Relaxed structures: Cmcm ScSi(010) on P21/c Bi2O3(10-1)

4 cells of ScSi(010) on 1 of Bi2O3(10-1), with [001] along [101]; the film is strained by +2.3% and +1.1% in the plane and −0.4% along its normal. The learned potential PET-MAD placed the film on the substrate, for up to three pairs of terminations. DFT then relaxed up to 6 Å on each side of the interface, with the rest of the substrate held and the rest of the film rigid, and the same atoms of each slab alone.

The interface (28 Bi, 42 O, 24 Sc and 24 Si atoms), relaxed in r2SCAN+rVV10:
118
Lattice="7.495 0 0 0 8.0576 0 0 0 48" pbc="T T F"
O 7.407 3.695 7.454
Bi 5.25 4.451 7.573
Bi 0.958 5.331 8.156
O 3.081 4.641 8.372
O 6.172 6.117 8.482
O 5.322 3.447 9.39
O 2.1 1.764 9.54
Bi 7.366 2.294 9.602
O 0.859 4.277 9.998
Bi 2.692 7.829 10.103
O 4.935 0.303 10.244
Bi 3.198 3.637 10.273
Bi 5.94 6.569 10.691
O 0.506 7.623 10.917
O 3.741 5.732 11.175
O 7.144 2.383 11.804
O 2.878 0.344 12.147
Bi 4.772 1.503 12.355
Bi 0.093 4.375 12.773
O 5.903 7.82 12.831
Bi 0.613 0.349 12.922
O 2.3 3.798 12.88
Bi 3.442 5.536 13.351
O 5.35 4.414 13.604
O 1.083 6.437 13.824
O 4.515 1.62 14.575
O 0.249 3.644 14.795
Bi 2.156 2.522 15.047
O 3.281 4.286 15.499
Bi 5.028 7.688 15.469
O 7.239 0.257 15.589
Bi 5.492 3.659 15.619
Bi 0.869 6.55 16.041
O 2.776 7.673 16.294
O 6.005 5.649 16.514
O 1.942 2.409 17.264
O 5.17 0.385 17.484
Bi 7.078 1.507 17.737
Bi 2.455 4.399 18.159
O 0.707 7.8 18.189
Bi 2.918 0.37 18.308
O 4.665 3.772 18.278
Bi 5.79 5.536 18.731
O 0.203 4.414 18.983
O 3.431 6.437 19.203
O 6.863 1.62 19.954
O 2.597 3.644 20.174
Bi 4.504 2.522 20.426
Bi 7.3 7.672 20.84
O 5.611 4.288 20.882
Bi 0.356 3.702 21.048
O 2.152 0.311 21.071
Bi 3.205 6.446 21.403
O 0.941 5.725 21.713
O 5.188 7.554 21.726
O 4.378 2.337 22.635
O 0.002 0.353 22.847
Bi 1.968 1.288 23.041
O 7.038 3.953 23.535
Bi 4.844 4.35 23.491
O 3.094 7.655 23.564
Bi 5.268 0.284 23.717
O 2.517 4.155 23.945
Bi 0.936 5.482 24.073
O 5.64 6.461 24.788
O 4.987 3.811 25.698
Bi 6.878 2.08 26.177
Bi 3.051 2.495 26.19
O 1.268 0.762 26.309
O 0.278 5.109 26.353
Sc 5.831 5.48 26.4
Sc 1.128 4.441 27.93
Sc 1.204 0.331 28.15
Sc 4.909 0.438 28.205
Si 3.125 6.357 28.732
Si 3.084 2.41 28.909
Si 6.795 2.469 28.872
Si 6.71 6.506 28.89
Si 1.19 6.4 30.314
Si 1.178 2.401 30.37
Si 4.931 2.363 30.387
Si 4.885 6.431 30.391
Sc 3.057 0.348 30.946
Sc 3.045 4.417 30.9
Sc 6.79 4.439 30.899
Sc 6.777 0.37 30.955
Sc 1.162 2.394 33.104
Sc 4.91 2.394 33.104
Sc 1.162 6.423 33.104
Sc 4.91 6.423 33.104
Si 3.036 0.38 33.67
Si 6.784 0.38 33.67
Si 3.036 4.409 33.67
Si 6.784 4.409 33.67
Si 1.162 0.38 35.26
Si 4.91 0.38 35.26
Si 1.162 4.409 35.26
Si 4.91 4.409 35.26
Sc 3.036 2.394 35.825
Sc 6.783 2.394 35.825
Sc 3.036 6.423 35.825
Sc 6.783 6.423 35.825
Sc 1.156 0.38 37.99
Sc 4.903 0.38 37.99
Sc 1.156 4.409 37.99
Sc 4.903 4.409 37.99
Si 3.03 2.395 38.578
Si 6.777 2.395 38.578
Si 3.03 6.424 38.578
Si 6.777 6.424 38.578
Si 1.154 2.397 40.154
Si 4.901 2.397 40.154
Si 1.154 6.426 40.154
Si 4.901 6.426 40.154
Sc 3.027 0.384 40.588
Sc 6.774 0.384 40.588
Sc 3.027 4.413 40.588
Sc 6.774 4.413 40.588

The strained slab of Cmcm ScSi(010) alone (24 Sc and 24 Si atoms), relaxed in r2SCAN+rVV10:
48
Lattice="7.495 0 0 0 8.0576 0 0 0 25.6" pbc="T T F"
Sc 1.146 0.378 6.652
Sc 4.894 0.378 6.652
Sc 1.146 4.406 6.652
Sc 4.894 4.407 6.652
Si 3.02 2.392 7.027
Si 6.768 2.392 7.027
Si 3.02 6.421 7.027
Si 6.768 6.421 7.027
Si 1.146 2.392 8.678
Si 4.894 2.392 8.678
Si 1.146 6.421 8.678
Si 4.894 6.421 8.678
Sc 3.02 0.378 9.246
Sc 6.768 0.378 9.246
Sc 3.02 4.407 9.246
Sc 6.768 4.406 9.246
Sc 1.149 2.392 11.44
Sc 4.896 2.392 11.44
Sc 1.149 6.42 11.44
Sc 4.896 6.42 11.44
Si 3.022 0.377 12.006
Si 6.77 0.377 12.006
Si 3.022 4.406 12.006
Si 6.77 4.406 12.006
Si 1.149 0.377 13.597
Si 4.896 0.377 13.597
Si 1.149 4.406 13.597
Si 4.896 4.406 13.597
Sc 3.022 2.392 14.162
Sc 6.77 2.392 14.162
Sc 3.022 6.42 14.162
Sc 6.77 6.42 14.162
Sc 1.142 0.377 16.326
Sc 4.89 0.377 16.326
Sc 1.142 4.406 16.326
Sc 4.89 4.406 16.326
Si 3.016 2.392 16.914
Si 6.763 2.392 16.914
Si 3.016 6.421 16.914
Si 6.763 6.421 16.914
Si 1.14 2.395 18.491
Si 4.887 2.395 18.491
Si 1.14 6.423 18.491
Si 4.887 6.423 18.491
Sc 3.013 0.381 18.925
Sc 6.761 0.381 18.925
Sc 3.013 4.41 18.925
Sc 6.761 4.41 18.925
